Relaxed structures from a DFT study of the aqueous cleavage of the Hf-O bond of Hf(OH)3-OTi(OH)3 (a cluster model of doped or mixed HfO2) by HCl; 3 further explicit waters, its parts already together

They can include metastable forms and fragments. Learned potentials proposed many of the starting structures.

The reactants' complex (1 Cl, 13 H, 1 Hf, 10 O and 1 Ti atoms, singlet), relaxed in B3LYP-D4 in a continuum of water:
26
pbc="F F F"
O 0.399 -2.877 1.224
Ti 1.572 -1.57 0.752
O 3.049 -2.366 -0.013
O 2.061 -0.517 2.232
O 0.819 -0.402 -0.31
Hf 0.097 1.538 -0.377
O 1.568 2.365 -1.436
O -0.961 3.204 -0.096
O -1.598 0.579 0.85
Cl -2.592 -2.316 0.608
O -1.8 -1.577 -2.317
O 1.096 1.812 1.585
O -1.056 0.9 -2.136
H -0.573 -2.767 1.068
H 3.591 -1.928 -0.689
H 2.158 -0.863 3.132
H 2.317 1.912 -1.846
H -1.752 3.495 0.374
H -1.901 -0.366 0.774
H -2.043 -1.883 -1.408
H -1.052 -2.136 -2.58
H -2.391 1.111 1.021
H 1.487 0.972 1.989
H 0.631 2.294 2.287
H -1.348 -0.072 -2.219
H -1.776 1.457 -2.47

The products' complex (1 Cl, 13 H, 1 Hf, 10 O and 1 Ti atoms, singlet), relaxed in B3LYP-D4 in a continuum of water:
26
pbc="F F F"
O 2.418 1.24 -1.528
Ti 0.754 0.89 -2.343
O 0.795 1.219 -3.97
O 0.276 -0.946 -2.015
O -0.553 1.911 -1.436
Hf -1.265 -0.92 1.602
O -0.316 -0.817 3.323
O 0.724 -1.469 0.604
O -3.043 -0.271 2.148
Cl -1.775 -3.36 1.652
O 2.143 0.802 1.09
O -0.552 1.111 1.064
O -1.914 -0.931 -0.559
H 3.199 1.566 -1.998
H 0.69 -1.42 -0.389
H 0.322 -1.61 -2.718
H 0.573 -0.971 3.668
H 1.413 -0.806 0.861
H -3.869 0.008 1.734
H -1.201 2.496 -1.853
H 2.867 1.071 1.674
H 2.406 1.04 0.16
H 0.427 1.187 1.208
H -0.689 1.451 0.125
H -1.181 -0.982 -1.245
H -2.648 -1.488 -0.86

An intermediate (1 Cl, 13 H, 1 Hf, 10 O and 1 Ti atoms, singlet), relaxed in B3LYP-D4 in a continuum of water:
26
pbc="F F F"
O 1.628 2.993 -0.941
Ti 0.21 1.825 -0.82
O -1.377 2.674 -0.803
O 0.236 0.545 -2.215
O 0.363 0.806 0.608
Hf -0.102 -1.018 1.394
O -1.996 -0.516 1.883
O 0.693 -0.832 3.211
O 1.956 -1.631 0.647
Cl -0.528 -3.519 1.6
O -0.689 -1.51 -0.77
O 2.52 -0.949 -1.833
O -3.186 1.714 0.921
H 1.546 3.871 -1.346
H -2.1 2.356 -0.186
H -0.08 0.75 -3.109
H -2.55 -0.942 2.552
H 1.601 -1.018 3.484
H 1.755 -0.378 -2.086
H 3.3 -0.377 -1.902
H -0.395 -0.852 -1.458
H -0.535 -2.398 -1.129
H 2.307 -2.518 0.82
H 2.212 -1.387 -0.297
H -4.01 1.431 0.497
H -2.777 0.879 1.278

The products' complex (1 Cl, 13 H, 1 Hf, 10 O and 1 Ti atoms, singlet), relaxed in B3LYP-D4 in a continuum of water:
26
pbc="F F F"
O 2.436 1.229 -1.516
Ti 0.783 0.878 -2.354
O 0.849 1.196 -3.982
O 0.296 -0.955 -2.022
O -0.536 1.906 -1.473
Hf -1.297 -0.915 1.567
O -0.293 -0.819 3.275
O 0.71 -1.467 0.604
O -3.036 -0.288 2.156
Cl -1.806 -3.356 1.612
O 2.112 0.814 1.101
O -0.582 1.117 1.029
O -1.919 -0.921 -0.604
H 3.223 1.555 -1.976
H 0.688 -1.423 -0.389
H 0.351 -1.625 -2.721
H 0.642 -0.997 3.446
H 1.393 -0.801 0.867
H -3.916 0.06 2.327
H -1.179 2.487 -1.905
H 2.824 1.09 1.696
H 2.393 1.046 0.175
H 0.393 1.194 1.191
H -0.703 1.451 0.086
H -1.175 -0.979 -1.276
H -2.651 -1.476 -0.913

An intermediate (1 Cl, 13 H, 1 Hf, 10 O and 1 Ti atoms, singlet), relaxed in B3LYP-D4 in a continuum of water:
26
pbc="F F F"
O -1.641 2.304 0.751
Ti -1.315 1.788 -1.029
O -1.577 3.048 -2.071
O -2.36 0.279 -1.442
O 0.541 1.181 -1.191
Hf 1.529 -0.798 -1.136
O 3.248 0.086 -1.576
O 1.668 -0.299 1.034
O 2.27 -2.58 -0.679
Cl 0.871 -1.269 -3.495
O -0.538 -1.491 -0.625
O -1.147 -1.863 1.934
O -0.324 0.709 2.417
H -1.863 3.211 1.01
H 0.927 0.136 1.558
H -2.88 0.188 -2.254
H 3.524 0.965 -1.862
H 2.039 -0.996 1.599
H -0.967 -0.949 2.258
H -2.096 -2.004 2.071
H -0.767 -1.676 0.333
H -1.303 -0.969 -0.994
H 1.961 -3.361 -0.202
H 1.15 1.848 -1.548
H -0.11 1.134 3.261
H -0.837 1.376 1.877
